Relaxed structures: P63/mmc Dy(10-10) on P4/nmm CaHCl(001)

3 cells of Dy(10-10) on 4 of CaHCl(001), with [0001] along [110]; the film is strained by −0.8% and −3.2% in the plane and +1.2% along its normal. The learned potential PET-MAD placed the film on the substrate, for up to three pairs of terminations. DFT then relaxed up to 6 Å on each side of the interface, with the rest of the substrate held and the rest of the film rigid, and the same atoms of each slab alone.

The interface (Ca24Cl24Dy24H24), relaxed in r2SCAN+rVV10:
96
Lattice="3.8077 3.8077 0 -7.6155 7.6155 0 0 0 46.08" pbc="T T F"
Cl -1.902 3.813 7.109
Cl 1.905 3.813 7.109
Cl -5.71 7.621 7.109
Cl -1.902 7.621 7.109
Ca 0.002 1.907 8.257
Ca -3.806 5.715 8.257
Ca 0.002 5.715 8.257
Ca -3.806 9.522 8.257
H -0.001 0.002 9.567
H -1.905 1.907 9.566
H 1.902 1.907 9.566
H -3.809 3.809 9.567
H -0.001 3.809 9.567
H -5.713 5.715 9.566
H -1.905 5.715 9.566
H -3.809 7.617 9.567
Ca -1.906 3.81 10.878
Ca 1.901 3.811 10.878
Ca -5.714 7.618 10.878
Ca -1.906 7.618 10.878
Cl 0 1.904 11.937
Cl -3.808 5.712 11.937
Cl 0 5.712 11.937
Cl -3.808 9.519 11.937
Cl -1.904 3.808 13.981
Cl 1.904 3.808 13.981
Cl -5.712 7.615 13.981
Cl -1.904 7.615 13.981
Ca 0 1.904 15.041
Ca -3.808 5.712 15.041
Ca 0 5.712 15.041
Ca -3.808 9.519 15.041
H 0 0 16.363
H -1.904 1.904 16.363
H 1.904 1.904 16.363
H -3.808 3.808 16.363
H 0 3.808 16.363
H -5.712 5.712 16.363
H -1.904 5.712 16.363
H -3.808 7.615 16.363
Ca -1.904 3.808 17.686
Ca 1.904 3.808 17.686
Ca -5.712 7.615 17.686
Ca -1.904 7.615 17.686
Cl 0 1.904 18.745
Cl -3.808 5.712 18.745
Cl 0 5.712 18.745
Cl -3.808 9.519 18.745
Cl -1.904 3.808 20.789
Cl 1.904 3.808 20.789
Cl -5.712 7.615 20.789
Cl -1.904 7.615 20.789
Ca 0.005 1.889 21.822
Ca -0.006 5.729 21.829
Ca -3.823 5.716 21.864
Ca -3.789 9.512 21.861
H -1.904 1.905 23.104
H -0.001 3.809 23.143
H -3.798 11.41 23.141
H -3.817 3.823 23.154
H -5.707 5.709 23.194
H -1.92 5.725 23.193
H -3.805 7.612 23.233
H -5.695 9.507 23.18
Ca -1.893 3.811 24.407
Ca 1.895 3.804 24.398
Ca -5.7 7.634 24.525
Ca -1.917 7.595 24.553
Cl -0.096 1.836 25.471
Cl 0.106 5.777 25.493
Cl -3.886 5.59 25.698
Cl -3.733 9.64 25.659
Dy -0.574 0.784 28.085
Dy -5.758 5.769 28.084
Dy 0.497 6.987 28.08
Dy -2.561 6.427 29.188
Dy -5.134 8.944 29.202
Dy -0.042 3.877 29.262
Dy -1.945 1.973 31.133
Dy -4.462 4.519 31.097
Dy -7.042 7.05 31.106
Dy 1.235 2.607 32.237
Dy -1.316 5.152 32.236
Dy -3.848 7.686 32.213
Dy -0.673 0.706 34.342
Dy -3.212 3.244 34.342
Dy -5.75 5.783 34.342
Dy -0.039 3.879 35.457
Dy -2.578 6.417 35.457
Dy -5.116 8.956 35.457
Dy -1.945 1.977 37.432
Dy -4.483 4.516 37.432
Dy -7.022 7.054 37.432
Dy 1.233 2.611 38.592
Dy -1.305 5.15 38.592
Dy -3.844 7.688 38.592

The strained slab of P63/mmc Dy(10-10) alone (Dy24), relaxed in r2SCAN+rVV10:
24
Lattice="3.8077 3.8077 0 -7.6155 7.6155 0 0 0 24" pbc="T T F"
Dy -0.65 0.695 6.785
Dy -3.189 3.233 6.785
Dy -5.727 5.772 6.785
Dy -0.016 3.868 7.966
Dy -2.555 6.407 7.966
Dy -5.093 8.945 7.966
Dy -1.92 1.964 9.81
Dy -4.458 4.503 9.81
Dy -6.997 7.041 9.81
Dy 1.253 2.599 10.961
Dy -1.285 5.137 10.961
Dy -3.824 7.676 10.961
Dy -0.652 0.697 13.08
Dy -3.191 3.235 13.08
Dy -5.729 5.774 13.08
Dy -0.018 3.87 14.196
Dy -2.557 6.408 14.196
Dy -5.095 8.947 14.196
Dy -1.924 1.968 16.171
Dy -4.462 4.507 16.171
Dy -7.001 7.045 16.171
Dy 1.254 2.602 17.331
Dy -1.284 5.141 17.331
Dy -3.823 7.679 17.331
